Relaxed structures: Fm-3m NaBr(100) on Pm-3m BaZrO3(100)

1 cell of NaBr(100) on 1 of BaZrO3(100), with [01-1] along [010]; the film is strained by +0.7% and +0.7% in the plane and −0.1% along its normal. The learned potential PET-MAD placed the film on the substrate, for up to three pairs of terminations. DFT then relaxed up to 6 Å on each side of the interface, with the rest of the substrate held and the rest of the film rigid, and the same atoms of each slab alone.

The interface (5 Ba, 7 Br, 7 Na, 15 O and 5 Zr atoms), relaxed in r2SCAN+rVV10:
39
Lattice="4.1947 0 0 0 4.1947 0 0 0 53.76" pbc="T T F"
O 2.089 2.092 7.296
Ba 0.007 0.002 7.446
Zr 2.098 2.097 9.337
O 4.193 2.091 9.363
O 2.095 4.192 9.363
O 2.097 2.096 11.488
Ba 0 4.194 11.511
O 2.097 0 13.578
O 0 2.097 13.578
Zr 2.097 2.097 13.578
Ba 0 0 15.675
O 2.097 2.097 15.675
O 2.097 0 17.772
O 0 2.097 17.772
Zr 2.097 2.097 17.772
Ba 0 0 19.87
O 2.097 2.097 19.87
O 2.098 0 21.961
O 0 2.098 21.96
Zr 2.098 2.098 21.955
Ba 0 0 24.098
O 2.098 2.098 24.065
O 2.098 0.001 26.108
O 0 2.098 26.108
Zr 2.098 2.098 26.097
Na 0 0.001 28.07
Br 2.098 2.098 28.876
Br 0.001 0.003 31.668
Na 2.099 2.1 31.797
Na 0.001 0.004 34.667
Br 2.099 2.101 34.667
Br 0.001 0.004 37.611
Na 2.099 2.101 37.611
Na 0.001 0.004 40.554
Br 2.099 2.101 40.554
Br 0.001 0 43.482
Na 2.108 2.104 43.518
Na 0.004 0.001 46.375
Br 2.1 2.096 46.501

The strained slab of Fm-3m NaBr(100) alone (7 Br and 7 Na atoms), relaxed in r2SCAN+rVV10:
14
Lattice="4.1947 0 0 0 4.1947 0 0 0 32" pbc="T T F"
Br 2.1 2.099 7.117
Na 0.004 0.003 7.241
Br 4.193 0.004 10.13
Na 2.096 2.102 10.091
Na 4.194 0.008 13.049
Br 2.096 2.105 13.049
Br 4.194 0.008 15.992
Na 2.096 2.105 15.992
Na 4.194 0.008 18.936
Br 2.096 2.105 18.936
Br 4.193 0.005 21.864
Na 2.106 2.108 21.9
Na 0.002 0.005 24.757
Br 2.098 2.1 24.883

The interface (5 Ba, 7 Br, 7 Na, 15 O and 5 Zr atoms), relaxed in r2SCAN+rVV10:
39
Lattice="4.1947 0 0 0 4.1947 0 0 0 53.76" pbc="T T F"
O 0.002 2.095 7.228
O 2.101 4.192 7.229
Zr 2.095 2.093 7.255
O 2.1 2.096 9.238
Ba 4.193 4.192 9.163
O 0.001 2.095 11.349
Zr 2.095 2.096 11.358
O 2.1 4.194 11.35
Ba 0 0 13.433
O 2.097 2.097 13.433
O 2.097 0 15.53
O 0 2.097 15.53
Zr 2.097 2.097 15.53
Ba 0 0 17.628
O 2.097 2.097 17.628
O 2.097 0 19.725
O 0 2.097 19.725
Zr 2.097 2.097 19.725
Ba 0 0 21.785
O 2.098 2.097 21.818
O 0 2.097 23.91
O 2.098 4.194 23.91
Zr 2.098 2.097 23.953
Ba 0 0 25.803
O 2.098 2.095 26.024
Na 2.099 2.093 28.498
Br 0.002 4.189 28.958
Br 2.1 2.088 31.742
Na 0.003 4.186 31.841
Na 2.1 2.088 34.727
Br 0.003 4.185 34.727
Br 2.1 2.088 37.671
Na 0.003 4.185 37.671
Na 2.1 2.088 40.615
Br 0.003 4.185 40.615
Br 2.099 2.084 43.542
Na 0.012 4.188 43.579
Na 2.103 2.084 46.435
Br 0.004 4.179 46.561
